Computed properties of NbVAl6 (P4/mmm)

The starting structure is a guess, made by putting other elements into another crystal's structure, and relaxing or resizing it with learned potentials.

Method
The geometry is from r2SCAN (our DFT code, 500 eV cutoff) under symmetry constraints. Values from the hybrid HSE06 (our DFT code), PBEsol (our DFT code) and the machine-learned potential PET-MAD-S 1.6 follow a separate relaxation.

Computing times, on virtual CPUs of a shared AMD EPYC server
Method | k-points | One run
r2SCAN (our DFT code) | 10×10×5 | 34 s on 1 CPU
PBEsol (our DFT code) | 10×10×5 | 17 s on 1 CPU
r2SCAN+SOC (our DFT code) | 10×10×5 | 45 s on 1 CPU
r2SCAN-L (VASP) | 10×10×5 | not given
HSE06 (our DFT code) | 8×8×4 | 43 s on 2 CPUs
PET-MAD-S 1.6 | n/a | under 1 s on 1 CPU
PBEsol+DMFT (w2dynamics) | 10×10×4 | not given
One run is the wall time to compute the 8-atom cell from scratch, at fixed geometry with those k-points, plus any analysis of its bands, orbitals and charges, which differs between methods. DMFT's k-points and times are for primitive cells, which can have fewer atoms, and one run covers its bands and all the iterations of its loop.

HSE06 tends to make a metal's bands too wide and its moments too large, so a GGA is often nearer to measurement. The density of states is a broadened average over interpolated bands, and can be 20% or more from the value at the Fermi level itself.

Structure
data_NbVAl6
_symmetry_space_group_name_H-M 'P4/mmm'
_symmetry_Int_Tables_number 123
_cell_length_a 3.793
_cell_length_b 3.793
_cell_length_c 8.407
_cell_angle_alpha 90
_cell_angle_beta 90
_cell_angle_gamma 90
loop_
_atom_site_label
_atom_site_fract_x
_atom_site_fract_y
_atom_site_fract_z
Al1 0 0 0.5
Al2 0.5 0.5 0
Al3 0 0.5 0.2566
V1 0.5 0.5 0.5
Nb1 0 0 0

Properties
Property | r2SCAN | HSE06 | PBEsol | PET-MAD-S 1.6
Formation energy (eV/atom) | −0.408 | −0.439 | −0.353 | −0.398
Volume per atom (Å³) | 15.12 | 15.06 | 15.05 | 15.09
Bulk modulus (GPa) | n/a | 134 | 130 | 125
Density of states at E_F (states/eV per atom) | 0.17 | 0.10 | 0.20 | n/a
Shear modulus (GPa) | n/a | 114 | 107 | 101
Debye temperature from elasticity (K) | n/a | 689 | 670 | 650
Highest phonon at Γ (cm⁻¹) | n/a | 381 | 375 | 378

It has no band gap in r2SCAN, and the states at the Fermi level are mainly V d and Nb d. It has none in HSE06 either. Dynamical mean-field theory (PBEsol+DMFT in w2dynamics; U = 3 eV and J = 0.48 eV on Nb d; U = 4.9 eV and J = 0.64 eV on V d) describes the paramagnet at 600 K. Such results depend on U and J. The paramagnet is a Fermi liquid. It has a mass enhancement of 1.2 and no large unscreened d moment.

Stability
At 0 K, PBEsol finds no imaginary vibration in a supercell of 256 atoms.